Relaxed structures from a DFT study of one Sr atom on free-standing pristine monolayer 1T-PtSe2

They can include metastable forms and reference structures, such as a clean host or a free molecule. Learned potentials proposed many of the starting structures, and made any amorphous part.

A slab (Pt16Se32Sr), relaxed in r2SCAN+rVV10:
49
Lattice="14.737 0 0 -7.3685 12.7626 0 0 0 17" pbc="T T F"
Se 8.286 2.678 6.142
Se 6.444 5.781 6.14
Se 10.131 5.778 6.139
Se 0.918 2.659 6.186
Se 4.639 2.681 6.152
Se 11.94 2.678 6.154
Se -0.924 5.856 6.186
Se 2.762 5.856 6.186
Se 0.919 9.035 6.182
Se -2.765 9.052 6.192
Se 4.603 9.052 6.192
Se 8.288 9.083 6.212
Se -4.628 12.215 6.222
Se -0.948 12.215 6.191
Se 2.785 12.215 6.191
Se 6.465 12.214 6.224
Pt 2.784 1.61 7.5
Pt 6.448 1.595 7.494
Pt 10.126 1.594 7.494
Pt 13.79 1.609 7.503
Pt 0.919 4.792 7.51
Pt 4.606 4.783 7.503
Pt 8.287 4.77 7.496
Pt 11.969 4.782 7.503
Pt 6.451 7.95 7.487
Pt 10.125 7.95 7.487
Pt -0.923 7.977 7.514
Pt 2.761 7.977 7.514
Pt -2.751 11.184 7.536
Pt 0.919 11.169 7.502
Pt 4.587 11.184 7.536
Pt -6.449 11.17 7.582
Se 8.287 0.538 8.824
Se -0.932 3.734 8.832
Se 2.771 3.733 8.831
Se 6.45 3.716 8.824
Se 10.125 3.715 8.824
Se -2.772 6.9 8.825
Se 0.919 6.913 8.844
Se 4.61 6.901 8.826
Se 8.288 6.892 8.81
Se -0.91 10.107 8.841
Se 2.748 10.107 8.842
Se 4.59 0.545 8.862
Se 11.985 0.544 8.864
Se 0.917 0.577 8.92
Se -4.557 10.123 8.919
Se 6.395 10.12 8.916
Sr -6.449 11.214 10.861

A slab (Pt16Se32Sr), relaxed in r2SCAN+rVV10:
49
Lattice="14.737 0 0 -7.3685 12.7626 0 0 0 17" pbc="T T F"
Se 4.746 2.743 6.084
Se 8.219 2.743 6.085
Se 6.483 5.742 6.082
Se 0.912 2.662 6.214
Se 12.054 2.663 6.211
Se -0.885 5.876 6.187
Se 2.793 5.875 6.176
Se 10.173 5.876 6.176
Se -2.724 9.061 6.187
Se 0.954 9.061 6.186
Se 4.634 9.111 6.21
Se 8.332 9.112 6.21
Se -4.609 12.225 6.213
Se -0.886 12.246 6.175
Se 2.837 12.224 6.21
Se 6.483 12.254 6.277
Pt 2.837 1.64 7.447
Pt 10.131 1.639 7.446
Pt 6.483 7.956 7.442
Pt 6.482 1.626 7.476
Pt -2.73 4.81 7.511
Pt 0.959 4.81 7.512
Pt 4.648 4.804 7.478
Pt 8.318 4.804 7.478
Pt -4.57 7.997 7.51
Pt -0.885 7.999 7.515
Pt 2.799 7.997 7.51
Pt -2.726 11.191 7.511
Pt 0.955 11.191 7.51
Pt -0.886 1.622 7.597
Pt -6.409 11.189 7.596
Pt 4.637 11.189 7.594
Se 4.649 0.579 8.8
Se 8.317 0.578 8.799
Se 2.823 3.74 8.802
Se 6.483 3.744 8.807
Se 10.143 3.74 8.801
Se -2.734 6.932 8.838
Se 0.963 6.933 8.837
Se 4.659 6.917 8.798
Se 8.307 6.917 8.798
Se -0.885 10.133 8.837
Se -0.886 3.773 8.867
Se -4.547 10.112 8.866
Se 2.775 10.113 8.864
Se 0.978 0.568 8.952
Se 11.989 0.566 8.951
Se 6.483 10.106 8.951
Sr 6.485 12.259 10.918

A slab (Pt16Se32Sr), relaxed in r2SCAN+rVV10:
49
Lattice="14.737 0 0 -7.3685 12.7626 0 0 0 17" pbc="T T F"
Se 6.131 12.427 6.189
Se 0.93 2.663 6.412
Se 8.249 2.696 6.434
Se 11.945 2.672 6.363
Se -0.913 5.867 6.439
Se 2.775 5.858 6.426
Se 0.923 9.046 6.44
Se 4.619 9.051 6.415
Se 2.749 12.269 6.364
Se 4.586 2.652 6.458
Se 6.455 5.892 6.459
Se 10.111 5.919 6.466
Se -0.979 12.235 6.467
Se -2.738 9.04 6.553
Se 8.379 9.092 6.588
Se -4.592 12.148 6.589
Pt 10.102 1.626 7.71
Pt 13.756 1.645 7.697
Pt -2.767 4.798 7.733
Pt 0.922 11.185 7.735
Pt 4.546 11.215 7.698
Pt 2.771 1.598 7.784
Pt 6.436 1.612 7.78
Pt 0.932 4.788 7.75
Pt 4.608 4.798 7.761
Pt 8.282 4.809 7.779
Pt -0.882 7.968 7.808
Pt 2.779 7.986 7.752
Pt 6.461 7.99 7.786
Pt 8.224 11.219 7.779
Pt -4.541 7.951 7.903
Pt -2.696 11.146 7.904
Se 0.847 0.611 9.039
Se 11.938 0.567 9.02
Se 6.356 10.15 9.041
Se 8.295 0.542 9.068
Se -0.926 3.744 9.071
Se 2.768 3.74 9.087
Se 6.444 3.739 9.105
Se 10.137 3.734 9.067
Se 0.965 6.901 9.096
Se 4.604 6.921 9.089
Se 2.755 10.118 9.073
Se 4.607 0.556 9.152
Se -2.678 6.854 9.168
Se 8.283 6.92 9.152
Se -0.815 10.08 9.169
Se -4.005 9.77 9.552
Sr -6.232 11.063 10.811

A slab (Pt16Se32Sr), relaxed in r2SCAN+rVV10:
49
Lattice="14.737 0 0 -7.3685 12.7626 0 0 0 17" pbc="T T F"
Se 0.25 3.034 6.785
Se 5.222 2.966 6.94
Se -4.562 11.575 6.917
Se -1.021 5.917 7.207
Se 2.761 5.877 7.216
Se 8.317 2.64 7.349
Se 11.855 2.654 7.275
Se 10.075 5.847 7.28
Se 6.444 5.9 7.337
Se -2.767 8.989 7.258
Se 0.922 9.045 7.291
Se 4.626 9.047 7.326
Se 8.232 9.016 7.321
Se -0.882 12.212 7.294
Se 2.774 12.246 7.338
Se 6.455 12.236 7.254
Sr 2.695 1.662 7.358
Pt -0.946 1.641 8.518
Pt 0.831 4.85 8.464
Pt 6.473 1.581 8.627
Pt 4.589 4.774 8.568
Pt 8.264 4.786 8.645
Pt 11.923 4.798 8.576
Pt -0.936 7.97 8.604
Pt 2.763 7.976 8.606
Pt 10.108 7.969 8.6
Pt -2.715 11.074 8.566
Pt -6.412 11.185 8.57
Pt 0.942 11.153 8.644
Pt 4.631 11.181 8.631
Pt 10.125 1.588 8.699
Pt 6.435 7.989 8.696
Se -0.94 3.754 9.843
Se -2.78 6.911 9.918
Se 0.931 6.883 9.914
Se -4.59 10.108 9.914
Se 8.266 0.49 10.026
Se 12.059 0.534 9.974
Se 0.843 0.561 9.954
Se 6.402 3.71 9.954
Se 10.119 3.739 9.974
Se 2.607 3.942 9.975
Se 4.544 6.867 9.977
Se 8.29 6.91 9.977
Se -0.895 10.083 9.969
Se 2.792 10.092 9.957
Se 6.486 10.184 9.986
Se 4.888 0.222 10.215
Pt 2.993 1.605 10.182

A slab (Pt16Se32Sr), relaxed in r2SCAN+rVV10:
49
Lattice="14.737 0 0 -7.3685 12.7626 0 0 0 17" pbc="T T F"
Se 11.329 3.033 6.815
Se 1.526 2.971 6.903
Se 6.474 11.541 6.946
Se 8.19 2.712 7.217
Se 2.734 12.217 7.234
Se 4.657 2.696 7.253
Se -0.921 5.838 7.265
Se 2.763 5.919 7.325
Se 6.428 5.903 7.289
Se 10.087 5.948 7.289
Se -2.77 9.021 7.344
Se 0.925 9.018 7.338
Se 4.559 9.018 7.348
Se -4.571 12.209 7.287
Se -0.924 12.227 7.295
Sr 13.762 1.619 7.362
Se 8.321 9.024 7.355
Pt 10.025 1.635 8.483
Pt 11.93 4.776 8.536
Pt 2.872 1.607 8.555
Pt 6.445 1.613 8.606
Pt 0.93 4.75 8.573
Pt 4.606 4.815 8.604
Pt 8.259 4.824 8.586
Pt -0.921 7.947 8.64
Pt -6.427 11.16 8.624
Pt -2.744 11.158 8.644
Pt 0.917 11.166 8.618
Pt 4.601 11.184 8.585
Pt -4.6 7.985 8.706
Pt 2.747 7.982 8.709
Pt 6.438 8 8.655
Se 8.308 0.536 9.927
Se 2.774 3.708 9.912
Se 6.442 3.737 9.923
Se 10.097 3.719 9.86
Se 4.629 0.522 9.965
Se 11.679 0.546 10.012
Se -0.968 3.769 9.963
Se -2.723 6.837 9.984
Se 0.87 6.838 9.996
Se 4.61 6.915 9.987
Se 8.272 6.916 9.983
Se -0.905 10.085 9.964
Se -4.586 10.151 10.024
Se 2.765 10.177 9.994
Se 6.439 10.152 9.962
Se 1.318 0.463 10.184
Pt 13.891 1.382 10.185

A slab (Pt16Se32Sr), relaxed in r2SCAN+rVV10:
49
Lattice="14.737 0 0 -7.3685 12.7626 0 0 0 17" pbc="T T F"
Se 8.394 2.722 6.084
Se 11.864 2.722 6.083
Se 10.129 5.726 6.083
Se 0.964 2.641 6.209
Se 4.559 2.641 6.211
Se -0.917 5.855 6.176
Se 2.761 5.855 6.186
Se 6.439 5.854 6.177
Se 0.922 9.039 6.187
Se 4.6 9.039 6.186
Se -2.759 9.089 6.21
Se 8.281 9.089 6.21
Se -0.962 12.203 6.211
Se 2.761 12.225 6.176
Se 6.484 12.203 6.209
Se -4.607 12.232 6.276
Pt 6.483 1.618 7.445
Pt 13.777 1.618 7.443
Pt 10.129 7.935 7.444
Pt 10.13 1.605 7.477
Pt 0.917 4.788 7.51
Pt 4.605 4.788 7.511
Pt 8.295 4.783 7.477
Pt 11.964 4.783 7.476
Pt -0.923 7.976 7.51
Pt 2.761 7.978 7.516
Pt 6.445 7.976 7.51
Pt 0.921 11.169 7.511
Pt 4.601 11.169 7.51
Pt 2.761 1.6 7.595
Pt -2.763 11.167 7.595
Pt 8.284 11.167 7.594
Se 8.295 0.557 8.8
Se 11.965 0.557 8.799
Se -0.948 3.717 8.799
Se 6.47 3.718 8.8
Se 10.13 3.724 8.806
Se -2.783 6.895 8.799
Se 0.913 6.911 8.837
Se 4.609 6.911 8.838
Se 8.305 6.896 8.799
Se 2.761 10.112 8.838
Se 0.897 0.545 8.95
Se 2.761 3.75 8.865
Se -0.9 10.091 8.865
Se 6.422 10.092 8.864
Se 4.623 0.545 8.951
Se -4.608 10.081 8.95
Sr -4.608 12.232 10.917

A slab (Pt16Se32Sr), relaxed in r2SCAN+rVV10:
49
Lattice="14.737 0 0 -7.3685 12.7626 0 0 0 17" pbc="T T F"
Se 0.594 2.847 6.188
Se 11.947 2.691 6.363
Se 2.76 5.846 6.412
Se -0.963 5.856 6.363
Se 10.079 5.879 6.434
Se 4.604 9.041 6.426
Se 0.917 9.051 6.44
Se 2.752 12.229 6.44
Se 6.449 12.235 6.413
Se 8.217 2.655 6.468
Se 6.414 5.835 6.459
Se -2.796 9.105 6.468
Se 8.285 9.076 6.459
Se 4.605 2.567 6.589
Se -0.909 12.223 6.556
Se -4.526 12.276 6.59
Pt 10.119 1.606 7.734
Pt 13.744 1.636 7.697
Pt 0.85 4.828 7.697
Pt 11.932 4.81 7.71
Pt -0.937 7.981 7.734
Pt 2.683 1.642 7.778
Pt 4.6 4.781 7.785
Pt 8.266 4.795 7.779
Pt 2.763 7.971 7.751
Pt 6.438 7.982 7.76
Pt 10.112 7.992 7.779
Pt -6.446 11.174 7.785
Pt 0.948 11.151 7.809
Pt 4.609 11.17 7.751
Pt 6.501 1.567 7.907
Pt -2.711 11.134 7.907
Se 0.815 0.569 9.041
Se -0.97 3.75 9.018
Se 2.677 3.796 9.041
Se 11.952 0.539 9.071
Se 10.125 3.726 9.067
Se -2.77 6.917 9.067
Se 0.904 6.928 9.071
Se 4.598 6.924 9.087
Se 8.273 6.922 9.105
Se 2.796 10.084 9.096
Se 6.434 10.104 9.087
Se 8.385 0.501 9.17
Se 6.437 3.74 9.153
Se -0.847 10.036 9.17
Se -4.626 10.103 9.153
Se 5.193 0.193 9.556
Sr 2.962 1.48 10.812

A slab (Pt16Se32Sr), relaxed in r2SCAN+rVV10:
49
Lattice="14.737 0 0 -7.3685 12.7626 0 0 0 17" pbc="T T F"
Pt 2.812 1.819 6.82
Se 4.989 2.713 6.853
Se 0.604 2.66 6.969
Se 8.308 2.668 7.049
Se -0.923 5.783 7.009
Se 2.756 5.804 7.044
Se 6.463 5.799 6.985
Se 10.143 5.871 7.042
Se 0.928 9.041 7.02
Se 4.589 9.04 7.022
Se -2.812 9.119 7.011
Se 8.333 9.12 7.017
Se -4.636 12.192 7.04
Se 11.984 2.659 7.076
Se -0.905 12.246 7.103
Se 2.759 12.218 7.087
Se 6.415 12.239 7.138
Pt -0.936 7.974 8.299
Pt 6.455 7.971 8.296
Pt 10.13 1.58 8.404
Pt 0.914 4.775 8.416
Pt 4.623 4.79 8.386
Pt 8.306 4.797 8.367
Pt 11.967 4.792 8.386
Pt -4.605 8.01 8.365
Pt 2.756 7.956 8.351
Pt 0.927 11.139 8.407
Pt 4.579 11.133 8.419
Pt -2.749 11.204 8.437
Pt 6.558 1.581 8.464
Pt 13.706 1.562 8.516
Pt 8.251 11.185 8.463
Sr 2.717 1.575 9.643
Se 6.481 3.746 9.727
Se 10.129 3.729 9.714
Se -2.759 6.939 9.668
Se 0.877 6.937 9.658
Se 4.641 6.933 9.651
Se 8.283 6.936 9.662
Se -0.916 10.033 9.687
Se 6.412 10.011 9.709
Se -4.606 10.12 9.739
Se 2.75 10.051 9.719
Se 8.348 0.494 9.762
Se 11.881 0.482 9.787
Se -0.952 3.741 9.767
Se 5.211 0.216 10.115
Se 2.783 4.415 10.06
Se 0.279 0.165 10.18

A slab (Pt16Se32Sr), relaxed in r2SCAN+rVV10:
49
Lattice="14.737 0 0 -7.3685 12.7626 0 0 0 17" pbc="T T F"
Se 2.76 0.696 5.518
Pt 2.761 1.823 7.525
Sr -4.607 11.494 7.734
Se 0.805 2.793 8.454
Se 4.717 2.793 8.455
Se 8.282 2.637 8.663
Se 11.977 2.637 8.663
Se -0.922 5.811 8.684
Se 2.761 5.828 8.679
Se 6.444 5.81 8.683
Se 10.13 5.843 8.734
Se 0.919 8.997 8.676
Se 4.603 8.997 8.675
Se -1.016 12.164 8.709
Se 2.761 12.195 8.668
Se 6.538 12.164 8.708
Se -2.794 9.042 8.775
Se 8.317 9.042 8.775
Pt -0.848 1.571 9.946
Pt 6.37 1.57 9.947
Pt 10.13 1.557 9.993
Pt 0.954 4.745 10.007
Pt 4.568 4.745 10.007
Pt 8.277 4.745 10.025
Pt 11.983 4.745 10.025
Pt -0.908 7.929 10.022
Pt 2.761 7.945 10.011
Pt 6.431 7.929 10.022
Pt 0.903 11.129 9.998
Pt 4.62 11.129 9.998
Pt 10.13 7.955 10.109
Pt -2.715 11.146 10.228
Pt 8.238 11.147 10.228
Se 0.955 0.524 11.271
Se 4.569 0.522 11.273
Se 8.242 0.511 11.294
Se 12.017 0.511 11.293
Se -0.887 3.658 11.304
Se 6.409 3.658 11.303
Se 10.13 3.67 11.334
Se 2.761 10.089 11.321
Se 2.761 3.8 11.374
Se -2.746 6.865 11.375
Se 0.929 6.902 11.353
Se 4.594 6.902 11.352
Se 8.269 6.865 11.375
Se -0.805 9.993 11.41
Se 6.327 9.993 11.41
Se -4.607 10.099 11.482

A slab (Pt16Se32Sr), relaxed in r2SCAN+rVV10:
49
Lattice="14.737 0 0 -7.3685 12.7626 0 0 0 17" pbc="T T F"
Se 2.76 1.043 6.099
Sr -4.604 11.005 6.581
Se 8.28 2.632 7.944
Se 11.986 2.632 7.944
Se 0.953 2.655 7.941
Se 4.576 2.654 7.94
Se -0.89 5.764 7.931
Se 6.419 5.764 7.931
Se 10.133 5.811 7.936
Se -2.76 9.023 7.892
Se 0.936 8.999 7.901
Se 4.593 8.999 7.901
Se 8.289 9.022 7.892
Se -0.962 12.216 7.894
Se 2.765 12.213 7.901
Se 6.491 12.216 7.894
Se 2.764 5.803 7.986
Pt 2.764 0.95 8.608
Pt -0.888 1.577 9.241
Pt 6.418 1.577 9.24
Pt 10.133 1.567 9.248
Pt -0.901 7.94 9.224
Pt 6.429 7.94 9.224
Pt 10.133 7.956 9.24
Pt 0.911 11.144 9.21
Pt 4.618 11.143 9.21
Pt 0.953 4.743 9.335
Pt 4.576 4.742 9.334
Pt 8.282 4.75 9.271
Pt 11.984 4.75 9.271
Pt 2.765 7.952 9.259
Pt -6.429 11.195 9.26
Pt -2.779 11.196 9.26
Se 1.09 0.567 10.414
Se 4.439 0.568 10.414
Se -4.604 10.121 10.548
Se 8.273 0.49 10.559
Se 11.993 0.49 10.559
Se -0.914 3.669 10.604
Se 6.443 3.669 10.604
Se 10.133 3.688 10.592
Se -2.764 6.902 10.56
Se 0.908 6.941 10.6
Se 4.62 6.939 10.6
Se 8.293 6.902 10.56
Se -0.863 10.044 10.568
Se 6.393 10.044 10.567
Se 2.764 10.093 10.56
Se 2.765 4.109 10.901

A slab (Pt16Se32Sr), relaxed in r2SCAN+rVV10:
49
Lattice="14.737 0 0 -7.3685 12.7626 0 0 0 17" pbc="T T F"
Se 1.393 2.915 6.612
Se 11.556 2.961 6.654
Se 6.429 11.641 6.657
Se 10.108 5.905 6.848
Se 4.657 2.635 6.909
Se 8.262 2.632 6.896
Se 6.434 5.793 6.857
Se -0.897 5.889 6.925
Se 8.322 8.988 6.853
Se -2.712 9.057 6.94
Se -4.552 12.205 6.916
Se 2.726 5.858 6.981
Se 0.987 9.081 7.006
Se 4.554 9.058 6.957
Se -0.834 12.229 6.99
Se 2.895 12.332 7.146
Sr -0.831 1.521 7.877
Pt 2.814 1.574 8.22
Pt 4.603 4.768 8.222
Pt 8.271 4.789 8.17
Pt -2.804 4.935 8.21
Pt 6.461 7.925 8.176
Pt -4.586 7.995 8.23
Pt -6.384 11.078 8.21
Pt 6.478 1.591 8.29
Pt 10.078 1.768 8.287
Pt 0.915 4.748 8.257
Pt -0.879 8.007 8.283
Pt 2.774 7.956 8.336
Pt -2.709 11.168 8.276
Pt 4.703 11.119 8.401
Pt 1.003 11.205 8.35
Se 8.299 6.896 9.505
Se 4.613 0.524 9.61
Se 2.769 3.686 9.569
Se 6.46 3.738 9.557
Se 4.647 6.875 9.577
Se -2.741 6.993 9.6
Se 6.578 9.957 9.571
Se -4.561 10.112 9.585
Se -0.87 10.123 9.625
Se 1.171 0.346 9.723
Se 8.351 0.583 9.683
Se 10.192 3.889 9.684
Se 0.886 6.861 9.658
Se 2.8 10.092 9.72
Se -1.109 4.019 9.814
Pt 12.003 2.074 10.09
Se 4.979 12.623 10.388

A slab (Pt16Se32Sr), relaxed in r2SCAN+rVV10:
49
Lattice="14.737 0 0 -7.3685 12.7626 0 0 0 17" pbc="T T F"
Sr -3.026 11.283 6.19
Se -5.251 12.572 7.449
Se 0.793 2.724 7.83
Se 4.569 2.658 7.848
Se 8.244 9.025 7.849
Se 6.298 12.26 7.833
Se 8.247 2.658 7.912
Se 11.886 2.677 7.904
Se -0.96 5.835 7.926
Se 2.715 5.846 7.932
Se 6.408 5.84 7.895
Se 10.083 5.84 7.912
Se 4.556 9.038 7.934
Se 2.729 12.223 7.931
Se -2.733 8.968 7.957
Se 0.914 9.013 7.98
Se -0.871 12.193 7.956
Pt 2.656 1.628 9.097
Pt 8.179 11.196 9.097
Pt 6.39 1.589 9.214
Pt 13.733 1.611 9.192
Pt 4.569 4.771 9.221
Pt 8.243 4.781 9.239
Pt 11.919 4.791 9.247
Pt 6.415 7.968 9.221
Pt 10.081 7.981 9.215
Pt -2.74 11.122 9.218
Pt 10.072 1.593 9.25
Pt 0.881 4.781 9.264
Pt -0.905 7.935 9.301
Pt 2.749 7.953 9.29
Pt 0.936 11.126 9.303
Pt 4.561 11.156 9.269
Se 0.852 0.54 10.448
Se 4.472 0.485 10.411
Se -4.66 10.195 10.411
Se 2.739 3.661 10.533
Se 6.396 3.687 10.542
Se 8.266 6.927 10.542
Se 6.462 10.106 10.535
Se 8.231 0.528 10.587
Se 11.93 0.535 10.562
Se -0.973 3.713 10.559
Se 10.078 3.723 10.574
Se -2.815 6.916 10.585
Se 0.905 6.906 10.635
Se 4.603 6.883 10.565
Se 2.732 10.072 10.638
Se -0.652 9.915 10.81
